Relaxed crystal structures

Rb2CrS3 (C2/c), relaxed in r2SCAN+rVV10:
{"group": "C2/c", "cell": {"a": 11.762, "b": 8.57, "c": 6.467, "beta": 95.48}, "sites": [["Rb", "8f", 0.1568, 0.1571, 0.2055], ["Cr", "4e", 0, 0.5751, 0.25], ["S", "4e", 0, 0.8297, 0.25], ["S", "8f", 0.127, 0.4642, 0.4844]]}

Mg2GaCr3S8 (R-3m), relaxed in r2SCAN+rVV10:
{"group": "R-3m", "cell": {"a": 7.194, "c": 17.638}, "sites": [["Mg", "6c", 0, 0, 0.3755], ["Ga", "3a", 0, 0, 0], ["Cr", "9d", 0.5, 0, 0.5], ["S", "6c", 0, 0, 0.2379], ["S", "18h", 0.1512, 0.8488, 0.0887]]}

CdInCrS4 (Imma), relaxed in r2SCAN+rVV10:
{"group": "Imma", "cell": {"a": 7.373, "b": 7.491, "c": 10.674}, "sites": [["Cd", "4e", 0, 0.25, 0.627], ["In", "4a", 0, 0, 0], ["Cr", "4c", 0.25, 0.25, 0.25], ["S", "8h", 0, 0.0339, 0.2453], ["S", "8i", 0.2387, 0.25, 0.0226]]}

KCr3S5 (C2/m), relaxed in r2SCAN+rVV10:
{"group": "C2/m", "cell": {"a": 19.074, "b": 3.508, "c": 12.053, "beta": 122.95}, "sites": [["K", "4i", 0.2454, 0, 0.3296], ["Cr", "2a", 0, 0, 0], ["Cr", "2c", 0, 0, 0.5], ["Cr", "4i", 0.3363, 0, 0.1125], ["Cr", "4i", 0.4827, 0, 0.7257], ["S", "4i", 0.0735, 0, 0.8893], ["S", "4i", 0.0979, 0, 0.4244], ["S", "4i", 0.2449, 0, 0.8824], ["S", "4i", 0.4172, 0, 0.8455], ["S", "4i", 0.4232, 0, 0.3501]]}

KCrZrS4 (P2/m), relaxed in r2SCAN+rVV10:
{"group": "P2/m", "cell": {"a": 6.089, "b": 3.649, "c": 7.792, "beta": 107.81}, "sites": [["K", "1g", 0.5, 0, 0.5], ["Cr", "1a", 0, 0, 0], ["Zr", "1e", 0.5, 0.5, 0], ["S", "2m", 0.7529, 0, 0.1946], ["S", "2n", 0.2184, 0.5, 0.1837]]}

LuMgCrS4 (Imma), relaxed in r2SCAN+rVV10:
{"group": "Imma", "cell": {"a": 7.391, "b": 7.513, "c": 10.532}, "sites": [["Lu", "4a", 0, 0, 0], ["Mg", "4e", 0, 0.25, 0.6243], ["Cr", "4c", 0.25, 0.25, 0.25], ["S", "8h", 0, 0.0307, 0.2514], ["S", "8i", 0.246, 0.25, 0.0185]]}

CdCr2SeS3 (Imm2), relaxed in r2SCAN+rVV10:
{"group": "Imm2", "cell": {"a": 7.309, "b": 7.361, "c": 10.368}, "sites": [["Cd", "2a", 0, 0, 0], ["Cd", "2b", 0, 0.5, 0.276], ["Cr", "4c", 0.2484, 0, 0.3998], ["Cr", "4d", 0, 0.2437, 0.6457], ["Se", "4c", 0.2725, 0, 0.157], ["S", "4c", 0.2222, 0, 0.6336], ["S", "4d", 0, 0.2177, 0.4135], ["S", "4d", 0, 0.286, 0.8778]]}

DyMg2Cr3S8 (R-3m), relaxed in r2SCAN+rVV10:
{"group": "R-3m", "cell": {"a": 7.295, "c": 18.227}, "sites": [["Dy", "3a", 0, 0, 0], ["Mg", "6c", 0, 0, 0.375], ["Cr", "9d", 0.5, 0, 0.5], ["S", "6c", 0, 0, 0.2375], ["S", "18h", 0.1591, 0.8409, 0.096]]}
